Relaxed point defects in Sc3AlO6 (R-3)

Each is one defect in a periodic cell, named by the atoms that it adds and removes. Nearby atoms may have rearranged, and its site needn't be the most stable one. Unless it was free, the lattice is the bulk crystal's, which may come from another functional.

Sc in place of one O atom (Al8O47Sc25, charge +3), loosely relaxed in r2SCAN:
80
Lattice="0 0 -10.0985 -8.6811 5.0121 -3.3662 8.6811 5.0121 -3.3662" pbc="T T T"
Al 0.01 10.013 -16.758
O 0.564 8.681 -15.474
Sc -1.568 8.099 -14.9
O 5 5.997 -14.084
O 2.777 7.737 -14.147
O -0.984 8.728 -12.813
O 3.644 4.037 -12.74
O 0.551 3.647 -12.291
O -1.457 5.265 -12.337
O 0.926 6.239 -12.337
Sc -3.466 5.577 -12.24
Sc 2.223 7.849 -12.175
O 7.218 5.193 -12.096
Sc 5.092 5.504 -12.104
Sc -1.367 3.374 -11.463
Sc -6.217 4.648 -11.54
Sc 2.109 4.728 -11.366
Sc -0.769 7.025 -11.369
O -5.187 6.364 -11.327
O 3.412 6.367 -11.256
O -2.812 7.349 -11.246
O -0.596 1.456 -11.012
O 5.286 3.764 -10.775
O -3.381 3.885 -10.832
O 2.657 2.711 -10.726
O 0.682 8.534 -10.715
O -1.017 3.919 -9.536
O -7.013 4.868 -9.471
O 1.644 4.861 -9.37
O -0.617 6.616 -9.388
O 4.923 6.13 -8.977
Sc -3.08 4.288 -8.862
O -3.819 6.179 -8.939
O 2.853 7.741 -8.926
Sc 5.658 4.207 -8.802
O 0.914 1.16 -8.747
Sc 2.208 2.874 -8.743
Sc 0.817 8.02 -8.709
Sc -0.901 2.315 -8.384
Al 0.003 5.108 -8.409
Sc -2.214 7.216 -8.072
O -2.874 2.378 -7.968
Sc -5.69 5.881 -7.999
Sc 3.01 5.857 -8.006
O -4.937 3.945 -7.884
O 3.785 3.918 -7.889
O -0.929 8.858 -7.76
O 0.542 3.523 -7.451
O -1.663 5.234 -7.468
O 0.993 6.376 -7.364
O 6.992 5.195 -7.308
Sc -0.005 0.056 -7.162
Al -4.348 2.534 -6.747
Al 4.35 2.536 -6.738
O -2.819 7.281 -6.125
O -5.402 6.223 -6.016
O 3.371 6.192 -6.015
O 2.819 2.721 -5.615
O -3.43 3.669 -5.584
Sc 0.777 3.021 -5.469
O 5.248 3.713 -5.543
Sc -2.15 5.246 -5.508
Sc 1.367 6.705 -5.385
Sc 6.506 5.337 -5.299
Al 4.387 7.487 -5.04
Sc -5.127 4.536 -4.714
Sc -2.258 2.189 -4.62
Sc 3.527 4.512 -4.638
O -0.602 6.349 -4.593
Al -0.032 0.035 -4.542
O -0.935 3.776 -4.543
O 1.465 4.808 -4.543
O -7.197 4.83 -4.404
O -3.67 6.016 -4.106
O 0.961 1.384 -3.961
Al 0.001 5.011 -3.389
O -4.879 3.981 -2.769
O -2.675 2.281 -2.636
Sc 1.332 1.745 -1.951
Al 4.258 2.502 -1.68

Sc in place of one O atom (Al8O47Sc25, charge +5), loosely relaxed in r2SCAN:
80
Lattice="0 0 -10.0985 -8.6811 5.0121 -3.3662 8.6811 5.0121 -3.3662" pbc="T T T"
O 0.596 8.656 -15.662
Sc -1.304 8.231 -14.81
O -3.652 6.052 -14.162
O 2.734 7.713 -14.146
Al 0.05 5.053 -13.467
O -4.962 4.04 -12.783
O -0.951 8.935 -12.822
O 0.606 3.63 -12.323
O -1.446 5.271 -12.328
Sc 5.021 5.483 -12.302
O 0.957 6.201 -12.285
O 7.24 5.226 -12.155
Sc -3.515 5.494 -12.187
Sc 2.259 7.82 -12.176
Al -4.343 2.545 -11.761
Sc -1.337 3.424 -11.46
Sc 2.137 4.704 -11.368
Sc -0.753 7.034 -11.425
Sc -6.499 4.695 -11.345
O -5.185 6.309 -11.23
O 3.448 6.313 -11.229
O -2.819 7.275 -11.227
O -0.608 1.504 -10.986
O 2.8 2.741 -10.817
O -3.33 3.851 -10.756
O 0.711 8.47 -10.763
O 5.422 3.967 -10.693
Sc 6.809 5.758 -10.14
Al -4.34 7.472 -10.044
O -0.953 3.952 -9.496
O -7.006 4.823 -9.357
O -0.653 6.698 -9.449
O 1.563 4.636 -9.252
O 1.045 1.232 -8.967
O 5.065 6.159 -9
Sc 2.434 2.728 -8.91
O -3.757 6.176 -8.858
O 2.903 7.714 -8.921
Sc -3.003 4.273 -8.792
Sc 0.851 8.076 -8.781
Sc -0.72 2.162 -8.725
Sc 5.602 4.083 -8.558
Al -0.056 5.278 -8.56
Al -8.511 4.918 -8.255
O -2.781 2.251 -7.961
Sc -5.638 5.82 -8.005
Sc 2.975 5.849 -8.026
Sc -2.189 7.285 -8.03
O -4.855 3.886 -7.905
O -0.91 8.93 -7.882
O 3.756 3.899 -7.842
O 7.137 5.414 -7.574
O -1.54 5.264 -7.432
O 1.001 6.343 -7.448
Al -4.33 2.539 -6.742
O -0.389 2.005 -6.588
O 3.379 6.228 -6.085
O -5.329 6.224 -6.045
O -2.686 7.386 -6.046
O 5.309 3.749 -5.665
O 2.833 2.714 -5.6
O -3.41 3.741 -5.597
Sc -2.105 5.356 -5.467
Sc 6.572 5.382 -5.422
Sc 1.394 6.733 -5.447
Sc 0.825 2.968 -5.243
Al -4.302 7.529 -5.083
Sc 3.545 4.536 -4.737
Sc -5.108 4.562 -4.655
O 1.503 4.827 -4.57
O -7.188 4.856 -4.552
Sc -2.293 2.406 -4.489
O -0.909 3.851 -4.478
O -0.521 6.404 -4.532
O 5.01 5.994 -4.113
O 0.966 1.332 -4.026
Al -8.607 4.971 -3.36
O 3.685 4.029 -2.709
O -2.691 2.363 -2.605
Sc 1.397 1.733 -2.029

Sc in place of one O atom (Al8O47Sc25, charge -1), loosely relaxed in r2SCAN:
80
Lattice="0 0 -10.0985 -8.6811 5.0121 -3.3662 8.6811 5.0121 -3.3662" pbc="T T T"
O 0.573 8.633 -15.67
Al 4.324 7.511 -15.121
Sc -1.359 8.257 -14.797
O -3.683 6.025 -14.125
O 2.705 7.695 -14.14
O -5.002 4.013 -12.771
O -0.973 8.644 -12.782
O 0.573 3.625 -12.293
O -1.479 5.209 -12.323
O 0.928 6.185 -12.303
O 7.23 5.227 -12.202
Sc -3.547 5.47 -12.151
Sc 5.091 5.493 -12.237
Sc 2.225 7.814 -12.155
Al 4.347 2.52 -11.761
Sc -1.35 3.338 -11.399
Sc -6.569 4.711 -11.36
Sc 2.149 4.694 -11.401
Sc -0.795 7.012 -11.41
O 3.438 6.323 -11.268
O -5.264 6.309 -11.245
O -2.863 7.18 -11.153
O 2.732 2.73 -10.778
O -3.379 3.811 -10.756
O 5.34 3.868 -10.755
O 0.666 8.505 -10.755
Al -0.005 0.006 -10.082
Sc 6.837 5.601 -10.02
Al -4.383 7.448 -10.05
O -0.984 3.864 -9.487
O 1.658 4.861 -9.436
O -0.628 6.584 -9.392
O -6.915 4.753 -9.341
O 0.993 1.19 -9.029
O -3.782 6.119 -8.866
O 4.916 6.135 -8.95
O 2.863 7.733 -8.929
Sc 2.21 2.84 -8.797
Sc -2.986 4.195 -8.787
Sc 0.808 8.021 -8.779
Sc 5.596 4.05 -8.605
Al -8.546 4.988 -8.36
Al 0.026 5.077 -8.425
Sc -0.674 2.197 -8.185
Sc -5.667 5.806 -7.975
Sc 3.01 5.822 -8.039
Sc -2.191 7.211 -8.047
O -2.834 2.283 -7.915
O -4.885 3.874 -7.862
O -0.936 8.866 -7.869
O 3.691 3.862 -7.798
O 7.068 5.303 -7.541
O 0.701 3.569 -7.443
O -1.61 5.235 -7.411
O 1.003 6.358 -7.415
Al -4.335 2.509 -6.732
O 3.36 6.209 -6.056
O -2.727 7.321 -6.057
O -5.332 6.2 -6.002
O -3.459 3.746 -5.575
O 5.27 3.689 -5.628
O 2.848 2.658 -5.536
Sc 0.719 2.932 -5.47
Sc 6.546 5.348 -5.485
Sc -2.131 5.336 -5.45
Sc 1.365 6.703 -5.433
Sc 3.517 4.489 -4.706
Sc -2.297 2.36 -4.571
Sc -5.154 4.543 -4.644
O -0.924 3.847 -4.494
O -7.212 4.81 -4.543
O 1.49 4.807 -4.54
O -0.547 6.371 -4.548
O 4.981 5.967 -4.092
O 0.999 1.314 -4.011
Al 0.021 5.006 -3.373
O 3.688 3.999 -2.707
O -2.713 2.32 -2.596
Sc 1.347 1.712 -2.034
O -0.587 1.4 -1.132

Sc in place of one O atom (Al8O47Sc25, charge -3), loosely relaxed in r2SCAN:
80
Lattice="0 0 -10.0985 -8.6811 5.0121 -3.3662 8.6811 5.0121 -3.3662" pbc="T T T"
O 0.578 8.596 -15.684
Sc -1.344 8.361 -14.786
O 2.639 7.693 -14.17
Al 0.004 5.016 -13.452
O -0.965 8.703 -12.784
O 7.231 5.26 -12.476
O -1.557 5.359 -12.458
O 0.911 6.174 -12.291
O 0.547 3.613 -12.197
Sc 5.174 5.53 -12.219
Sc -3.62 5.56 -12.184
Sc 2.205 7.806 -12.184
Al 0.014 9.998 -11.763
Sc -1.609 3.445 -11.669
Sc 2.157 4.643 -11.386
Sc -6.554 4.709 -11.399
Sc -0.818 7.029 -11.414
O 3.437 6.314 -11.292
O -5.288 6.361 -11.248
O -2.866 7.332 -11.233
O 2.789 2.686 -10.787
O 5.357 3.835 -10.807
O -3.554 3.899 -10.84
O 0.674 8.48 -10.816
Sc -0.356 2.216 -10.488
Al 4.36 7.489 -10.11
O -1.004 3.866 -9.362
O -7.034 4.785 -9.422
O 1.659 4.848 -9.394
O -0.644 6.505 -9.447
O 0.926 1.154 -8.978
O -3.768 6.105 -8.973
O 4.928 6.101 -8.96
O 2.896 7.654 -8.977
Sc -2.985 4.148 -8.88
Sc 0.828 7.931 -8.863
Sc 2.179 2.826 -8.809
Sc 5.709 4.201 -8.803
Al -0.001 5.042 -8.384
Sc -5.654 5.793 -8.054
Sc 3.017 5.796 -8.04
Sc -2.205 7.181 -8.042
Sc -0.813 2.047 -7.925
O -4.905 3.86 -7.904
O 3.793 3.895 -7.878
O -0.863 8.701 -7.936
O -2.846 2.3 -7.838
O 0.66 3.514 -7.378
O -1.627 5.235 -7.367
O 7.066 5.167 -7.408
O 0.988 6.322 -7.425
Al 0.087 9.808 -6.84
Al 4.343 2.523 -6.718
O -5.25 6.159 -6.098
O 3.278 6.168 -6.053
O -2.697 7.33 -6.052
O -0.623 1.466 -5.988
O 2.857 2.696 -5.572
O -3.391 3.659 -5.574
O 5.25 3.673 -5.52
Sc 0.802 2.967 -5.4
Sc -2.144 5.329 -5.412
Sc 6.611 5.425 -5.371
Sc 1.325 6.674 -5.443
Al -4.319 7.515 -5.074
Al 4.242 7.516 -5.082
Sc -5.1 4.484 -4.707
Sc 3.559 4.512 -4.663
Sc -2.189 2.14 -4.647
O -7.11 4.648 -4.597
O -0.55 6.399 -4.556
O -0.917 3.799 -4.463
O 1.477 4.778 -4.48
O 1.045 1.271 -4.098
O -3.706 6.01 -4.075
O 4.862 6.036 -4.056
O -2.934 2.279 -2.791
O -5.075 4.028 -2.727
O 3.717 3.998 -2.697
Sc 1.386 1.604 -2.108

Sc in place of one O atom (Al8O47Sc25, charge +2, atomic moments summing to 0.8 μB), loosely relaxed in r2SCAN:
80
Lattice="0 0 -10.0985 -8.6811 5.0121 -3.3662 8.6811 5.0121 -3.3662" pbc="T T T"
Al 0.006 10.015 -16.743
O 0.557 8.681 -15.472
Sc -1.527 8.112 -14.837
O 2.771 7.729 -14.157
O 4.99 5.999 -14.087
O 3.653 4.033 -12.75
O -1.038 8.643 -12.814
O 0.558 3.647 -12.293
O -1.463 5.257 -12.346
O 0.926 6.236 -12.34
Sc -3.477 5.563 -12.226
Sc 2.215 7.864 -12.187
O 7.213 5.202 -12.102
Sc 5.104 5.503 -12.109
Al 4.275 2.505 -11.779
Sc -1.361 3.368 -11.46
Sc -6.264 4.647 -11.537
Sc 2.119 4.732 -11.378
Sc -0.777 7.026 -11.38
O -5.202 6.359 -11.323
O 3.414 6.37 -11.268
O -2.829 7.327 -11.23
O -0.591 1.442 -11.051
O 5.277 3.777 -10.773
O -3.376 3.875 -10.827
O 2.667 2.718 -10.733
O 0.676 8.535 -10.727
O -1.003 3.942 -9.548
O -6.968 4.869 -9.484
O 1.656 4.878 -9.389
O -0.624 6.627 -9.385
O 4.924 6.125 -8.981
Sc -3.071 4.288 -8.861
O -3.817 6.175 -8.928
O 2.858 7.742 -8.932
O 0.921 1.176 -8.791
Sc 2.206 2.875 -8.753
Sc 5.663 4.189 -8.794
Sc 0.815 8.032 -8.722
Sc -0.892 2.321 -8.364
Al 0.009 5.12 -8.423
Sc -2.214 7.221 -8.051
O -2.881 2.381 -7.969
Sc -5.701 5.872 -8
Sc 3.013 5.855 -8.014
O -4.935 3.942 -7.884
O 3.781 3.915 -7.879
O -0.924 8.861 -7.766
O 0.575 3.572 -7.461
O -1.659 5.23 -7.463
O 0.998 6.39 -7.376
O 6.964 5.165 -7.282
Sc -0.038 0.163 -7.089
Al -4.345 2.532 -6.751
Al 4.34 2.526 -6.731
O -2.796 7.283 -6.099
O -5.386 6.216 -6.013
O 3.372 6.192 -6.023
O 2.814 2.714 -5.609
O -3.427 3.669 -5.582
Sc 0.759 3.006 -5.49
O 5.239 3.703 -5.529
Sc -2.15 5.252 -5.502
Sc 1.364 6.708 -5.393
Sc 6.505 5.335 -5.296
Al 4.384 7.488 -5.044
Sc -5.122 4.533 -4.707
Al -0.058 0.039 -4.556
Sc -2.239 2.171 -4.633
Sc 3.519 4.51 -4.643
O -0.589 6.337 -4.599
O -0.933 3.776 -4.542
O 1.468 4.808 -4.546
O -7.192 4.822 -4.406
O -3.67 6.016 -4.093
O 0.972 1.371 -3.944
Al 0.005 5.005 -3.394
O -4.89 3.983 -2.757
O -2.677 2.284 -2.639
Sc 1.336 1.738 -1.951

Sc in place of one O atom (Al8O47Sc25, charge +4, atomic moments summing to 0.5 μB), relaxed in r2SCAN:
80
Lattice="0 0 -10.0985 -8.6811 5.0121 -3.3662 8.6811 5.0121 -3.3662" pbc="T T T"
Al 0.018 10.002 -16.774
O 0.559 8.687 -15.449
Al 4.38 7.489 -15.119
Sc -1.587 8.088 -14.894
O 5.018 5.997 -14.079
O 2.775 7.749 -14.127
O -0.951 8.81 -12.751
O 3.648 4.043 -12.73
O -1.467 5.264 -12.357
O 0.544 3.64 -12.309
O 0.926 6.223 -12.338
Sc -3.474 5.587 -12.247
Sc 2.233 7.821 -12.156
O 7.213 5.179 -12.107
Sc 5.093 5.499 -12.096
Al 4.246 2.503 -11.777
Sc -1.379 3.391 -11.482
Sc -6.201 4.647 -11.525
Sc 2.105 4.719 -11.357
O -5.19 6.363 -11.303
Sc -0.766 6.993 -11.348
O -2.803 7.349 -11.25
Al 0.037 9.94 -11.293
O 3.419 6.361 -11.239
O -0.609 1.479 -10.972
O 5.294 3.758 -10.754
O -3.39 3.894 -10.834
O 2.639 2.703 -10.735
O 0.719 8.455 -10.687
O -1.026 3.955 -9.57
O 1.637 4.847 -9.352
O -7.101 4.883 -9.411
O -0.623 6.607 -9.373
O 4.942 6.137 -8.966
Sc -3.086 4.297 -8.858
O -3.819 6.19 -8.933
O 2.863 7.732 -8.908
O 0.928 1.146 -8.765
Sc 2.214 2.868 -8.75
Sc 5.66 4.215 -8.783
Sc 0.827 7.992 -8.686
Sc -0.901 2.304 -8.536
Al -0.007 5.099 -8.399
Sc -2.213 7.219 -8.071
O -2.84 2.377 -7.959
Sc -5.687 5.888 -8.007
Sc 3.013 5.853 -7.996
O -4.936 3.946 -7.888
O 3.786 3.917 -7.89
O -0.926 8.86 -7.767
O 0.495 3.463 -7.463
O -1.669 5.233 -7.467
O 7.062 5.263 -7.356
O 0.991 6.352 -7.343
Sc -0.01 0.059 -7.215
Al -4.338 2.535 -6.74
Al 4.357 2.542 -6.738
O -2.823 7.288 -6.123
O -5.427 6.234 -6.033
O 3.37 6.2 -5.999
O 2.834 2.742 -5.608
O -3.438 3.679 -5.576
O 5.266 3.732 -5.568
Sc 0.822 3.082 -5.467
Sc -2.155 5.249 -5.516
Sc 1.37 6.71 -5.373
Sc 6.522 5.337 -5.313
Sc -5.141 4.544 -4.717
Sc -2.298 2.224 -4.569
O -0.93 3.759 -4.571
Sc 3.554 4.523 -4.63
O -0.604 6.349 -4.586
O 1.473 4.811 -4.543
O -7.211 4.831 -4.431
O -3.686 6.02 -4.114
O 0.914 1.38 -4.035
Al 0 5.013 -3.391
O -4.897 3.987 -2.767
O -2.696 2.285 -2.629
Sc 1.315 1.745 -1.985

Sc in place of one O atom (Al8O47Sc25, charge -2, atomic moments summing to 1 μB), loosely relaxed in r2SCAN:
80
Lattice="0 0 -10.0985 -8.6811 5.0121 -3.3662 8.6811 5.0121 -3.3662" pbc="T T T"
O 0.542 8.611 -15.694
Sc -1.371 8.287 -14.759
O 2.644 7.663 -14.179
Al 8.66 5.012 -13.451
O -0.987 8.664 -12.797
O -1.486 5.294 -12.356
O 0.587 3.616 -12.316
O 0.922 6.186 -12.305
O 7.166 5.127 -12.248
Sc -3.56 5.475 -12.179
Sc 5.139 5.476 -12.184
Sc 2.179 7.82 -12.193
Al -0.016 10.001 -11.834
Sc -1.561 3.338 -11.631
Sc 2.198 4.685 -11.454
Sc -6.537 4.672 -11.429
Sc -0.802 7.018 -11.391
O 3.416 6.325 -11.282
O -2.845 7.306 -11.253
O -5.192 6.254 -11.167
O 2.694 2.643 -10.77
O -3.497 3.792 -10.794
O 5.29 3.784 -10.778
O 0.655 8.51 -10.802
Sc 0.513 2.812 -10.264
Al -4.272 7.507 -10.07
Al 4.331 7.502 -10.131
O -1.073 3.861 -9.484
O -7.069 4.757 -9.466
O 1.576 4.731 -9.443
O -0.653 6.568 -9.402
O 4.893 6.108 -8.985
O 2.851 7.698 -8.975
O 0.96 1.153 -8.908
O -3.745 6.136 -8.908
Sc -3.006 4.185 -8.845
Sc 5.693 4.193 -8.803
Sc 0.793 8.028 -8.817
Sc 2.31 2.786 -8.561
Al -0.035 5.057 -8.393
Sc -0.872 2.027 -8.068
Sc -5.678 5.791 -8.118
Sc 2.982 5.796 -8.068
Sc -2.187 7.21 -7.997
O -2.914 2.289 -7.946
O -4.94 3.875 -7.918
O -0.908 8.87 -7.891
O 3.86 3.932 -7.817
O 7.035 5.143 -7.461
O 0.579 3.551 -7.388
O -1.635 5.231 -7.385
O 0.982 6.336 -7.447
O -0.683 1.489 -6.062
O -5.266 6.151 -6.125
O 3.292 6.168 -6.076
O -2.714 7.304 -6.027
O 2.842 2.705 -5.641
O -3.418 3.655 -5.601
Sc 0.761 2.983 -5.456
O 5.273 3.669 -5.527
Sc 1.315 6.686 -5.46
Sc -2.158 5.299 -5.426
Sc 6.577 5.372 -5.411
Al 4.253 7.48 -5.069
Al -4.367 7.479 -5.044
Sc -2.197 2.125 -4.675
Sc -5.138 4.49 -4.699
Sc 3.544 4.505 -4.697
O -0.562 6.36 -4.554
O -0.94 3.797 -4.485
O -7.194 4.785 -4.549
O 1.477 4.78 -4.529
O 1.013 1.281 -4.208
O -3.713 5.97 -4.066
O 4.905 5.991 -4.042
Al 0.014 5.003 -3.364
O -2.879 2.222 -2.749
O -5.041 3.983 -2.73
O 3.695 3.967 -2.712
Sc 1.389 1.588 -2.252

Al in place of one O atom (Al9O47Sc24, charge +1), loosely relaxed in r2SCAN:
80
Lattice="0 0 -10.0985 -8.6811 5.0121 -3.3662 8.6811 5.0121 -3.3662" pbc="T T T"
O 0.532 8.672 -15.66
Sc -1.329 8.29 -14.761
O 2.676 7.723 -14.181
O 4.875 5.989 -13.944
O -5.001 4.018 -12.788
O -0.965 8.7 -12.798
O 3.643 3.934 -12.717
O 0.611 3.601 -12.372
O 7.051 5.215 -12.322
O -1.477 5.26 -12.336
O 0.916 6.191 -12.31
Sc -3.52 5.486 -12.154
Sc 2.192 7.833 -12.2
Sc 4.918 5.231 -11.819
Sc -1.255 3.31 -11.492
Sc -6.537 4.702 -11.41
Sc 2.044 4.657 -11.375
Sc -0.783 7.024 -11.388
O -5.251 6.341 -11.257
O 3.352 6.314 -11.215
O -2.839 7.301 -11.227
O 2.689 2.648 -10.763
O -3.379 3.799 -10.776
O 0.679 8.515 -10.8
O 5.305 3.636 -10.679
Al -2.329 1.651 -9.909
O -0.921 3.781 -9.422
O -7.029 4.812 -9.438
O 1.669 4.817 -9.392
O -0.625 6.566 -9.402
O 4.965 6.094 -9.098
O 0.871 1.21 -8.919
O -3.755 6.16 -8.928
O 2.895 7.717 -8.934
Sc 2.244 2.827 -8.797
Sc -2.954 4.303 -8.826
Sc 0.819 8.033 -8.813
Sc 5.725 4.169 -8.746
Al -8.647 5.007 -8.438
Al 0.034 5.061 -8.416
O -2.85 2.248 -8.193
O -4.871 3.868 -7.951
Sc -5.669 5.803 -8.048
Sc 3.025 5.824 -8.033
Sc -2.179 7.251 -8.015
Sc -0.663 2.134 -7.938
O 3.805 3.907 -7.88
O -0.889 8.873 -7.901
O 7.072 5.203 -7.474
O 0.705 3.542 -7.373
O -1.604 5.232 -7.417
O 1.033 6.36 -7.43
Al -4.359 2.521 -6.772
Al 4.356 2.522 -6.715
O -5.283 6.124 -6.065
O -0.623 1.537 -6.042
O 3.384 6.178 -6.029
O -2.709 7.321 -6.036
O -3.373 3.648 -5.669
O 2.883 2.717 -5.544
O 5.277 3.72 -5.547
Sc -2.131 5.315 -5.451
Sc 6.629 5.352 -5.52
Sc 1.356 6.718 -5.45
Sc 0.837 3.01 -5.377
Al -4.357 7.4 -5.028
Sc -2.184 2.188 -4.678
Sc -5.119 4.491 -4.675
Sc 3.556 4.509 -4.63
O -0.549 6.397 -4.567
O -0.917 3.829 -4.524
O -7.177 4.813 -4.518
O 1.501 4.829 -4.53
O 1.031 1.304 -4.09
O -3.674 5.923 -4.062
Al 0.002 5.035 -3.385
O -2.76 2.271 -2.71
Sc 1.378 1.678 -2.112
Al -4.381 2.529 -1.716
Al 0.018 0.015 -0.028

Al in place of one O atom (Al9O47Sc24, charge +3), loosely relaxed in r2SCAN:
80
Lattice="0 0 -10.0985 -8.6811 5.0121 -3.3662 8.6811 5.0121 -3.3662" pbc="T T T"
O 0.547 8.723 -15.339
Sc -1.533 8.102 -14.853
O 5.056 5.973 -14.099
O 2.802 7.709 -14.145
Al -8.657 5.003 -13.357
O -0.905 8.828 -12.906
O 3.667 4.025 -12.75
O 0.566 3.614 -12.317
O -1.444 5.232 -12.34
O 0.933 6.206 -12.344
Sc -3.458 5.552 -12.242
Sc 2.219 7.815 -12.191
Sc 5.119 5.496 -12.108
O 7.284 5.198 -11.996
Sc -6.219 4.64 -11.487
Al 0.018 10.005 -11.499
Sc -1.341 3.35 -11.433
Sc 2.127 4.701 -11.378
Sc -0.752 7.003 -11.377
O 3.426 6.348 -11.269
O -5.167 6.354 -11.314
O -2.783 7.357 -11.297
O -0.563 1.423 -11.037
O 5.294 3.761 -10.776
O -3.354 3.861 -10.829
O 0.68 8.51 -10.757
O 2.65 2.68 -10.742
O -0.987 3.869 -9.506
O -7.137 4.832 -9.54
O 1.657 4.854 -9.381
O -0.615 6.605 -9.398
O 4.922 6.139 -8.973
O -3.789 6.174 -8.954
Sc -3.057 4.276 -8.865
O 2.855 7.743 -8.944
Sc 5.682 4.229 -8.825
Sc 2.218 2.858 -8.749
Sc 0.821 8.028 -8.736
O 0.91 1.116 -8.647
Al 0.019 5.103 -8.416
Sc -0.879 2.286 -8.243
Sc -2.199 7.211 -8.054
O -2.874 2.373 -7.951
Sc -5.681 5.872 -8.024
Sc 3.014 5.852 -8.016
O -4.949 3.938 -7.928
O 3.8 3.911 -7.91
O -0.911 8.849 -7.726
O -1.646 5.221 -7.467
O 0.588 3.552 -7.438
O 7.06 5.222 -7.4
O 1 6.398 -7.368
Al 0 0.079 -7.22
Al -4.351 2.535 -6.757
Al 4.383 2.536 -6.757
O -2.796 7.274 -6.112
O -5.395 6.206 -6.044
O 3.39 6.182 -6.02
O 2.857 2.722 -5.619
O -3.432 3.676 -5.59
O 5.291 3.712 -5.581
Sc 0.813 3.01 -5.488
Sc -2.143 5.252 -5.51
Sc 6.563 5.321 -5.357
Sc 1.381 6.702 -5.38
Al 4.41 7.474 -5.044
Sc -5.124 4.528 -4.694
Sc -2.248 2.195 -4.627
O -0.913 3.758 -4.577
Sc 3.566 4.509 -4.648
O 1.491 4.797 -4.555
O -0.583 6.333 -4.587
O -7.189 4.812 -4.378
O -3.674 6.005 -4.104
O 0.967 1.343 -4.048
Al 0.014 4.984 -3.4
O -4.877 3.969 -2.753
O -2.654 2.271 -2.653
Sc 1.328 1.707 -2.006
Al 4.274 2.489 -1.689

Al in place of one O atom (Al9O47Sc24, charge +5), loosely relaxed in r2SCAN:
80
Lattice="0 0 -10.0985 -8.6811 5.0121 -3.3662 8.6811 5.0121 -3.3662" pbc="T T T"
O 0.53 8.658 -15.701
Sc -1.368 8.346 -14.744
O 2.708 7.701 -14.219
O -3.664 6.033 -14.14
Al -0.076 5.153 -13.446
O -0.971 8.813 -12.792
O 7.215 5.245 -12.304
O 0.897 6.207 -12.295
O -1.454 5.229 -12.228
Sc -3.482 5.509 -12.176
Sc 5.095 5.484 -12.206
Sc 2.209 7.81 -12.228
Sc -6.43 4.477 -11.684
Al 0.038 9.963 -11.701
Sc 2.128 4.713 -11.515
Sc -1.335 3.316 -11.391
Sc -0.814 7.097 -11.437
O 3.386 6.315 -11.291
O -2.887 7.333 -11.315
O -5.345 6.293 -11.183
O 2.738 2.73 -10.911
O -3.307 3.812 -10.772
O 5.311 3.855 -10.802
O 0.706 8.493 -10.83
Al -4.318 7.52 -10.137
Al 4.308 7.513 -10.126
O -7.028 4.89 -9.518
O -0.686 6.637 -9.486
O 1.562 4.704 -9.395
O -0.917 3.689 -9.344
Sc 2.432 2.884 -9.043
O 2.846 7.747 -8.956
O -3.817 6.173 -8.91
O 4.896 6.161 -8.95
Sc -3.014 4.222 -8.808
Sc 5.689 4.255 -8.832
Sc 0.821 8.046 -8.837
Al -0.085 5.2 -8.614
O 1.013 1.441 -8.522
Sc -0.954 2.02 -8.122
Sc 2.988 5.845 -8.058
Sc -2.223 7.246 -8.046
O -0.93 8.873 -7.99
O -2.904 2.292 -7.912
O -4.924 3.872 -7.943
O 3.766 3.897 -7.917
Sc -5.581 5.755 -7.9
O -1.594 5.236 -7.476
O 7.097 5.352 -7.517
O 0.958 6.286 -7.489
Al 1.586 1.511 -6.803
Al -0.099 9.947 -6.785
O -0.128 1.842 -6.185
O 3.344 6.222 -6.1
O -2.695 7.365 -6.08
O -5.283 6.179 -6.011
O 2.573 2.596 -5.745
O -3.428 3.728 -5.65
O 5.192 3.709 -5.618
Sc 6.543 5.349 -5.498
Sc -2.151 5.374 -5.494
Sc 1.296 6.671 -5.511
Al -4.292 7.536 -5.101
Sc -5.074 4.518 -4.683
Sc 3.56 4.609 -4.725
Sc -2.297 2.284 -4.647
Sc 0.764 3.024 -4.645
O -1.016 3.916 -4.483
O 1.489 4.897 -4.505
O -0.59 6.451 -4.534
O -7.148 4.829 -4.328
O 5.002 5.991 -4.1
O 1.047 1.129 -3.913
O 3.677 4.025 -2.761
O -2.666 2.322 -2.681
O -4.862 3.978 -2.729
O 0.589 3.542 -2.435
Sc 1.369 1.622 -1.965
Al -4.289 2.483 -1.698
O -0.539 1.404 -1.075
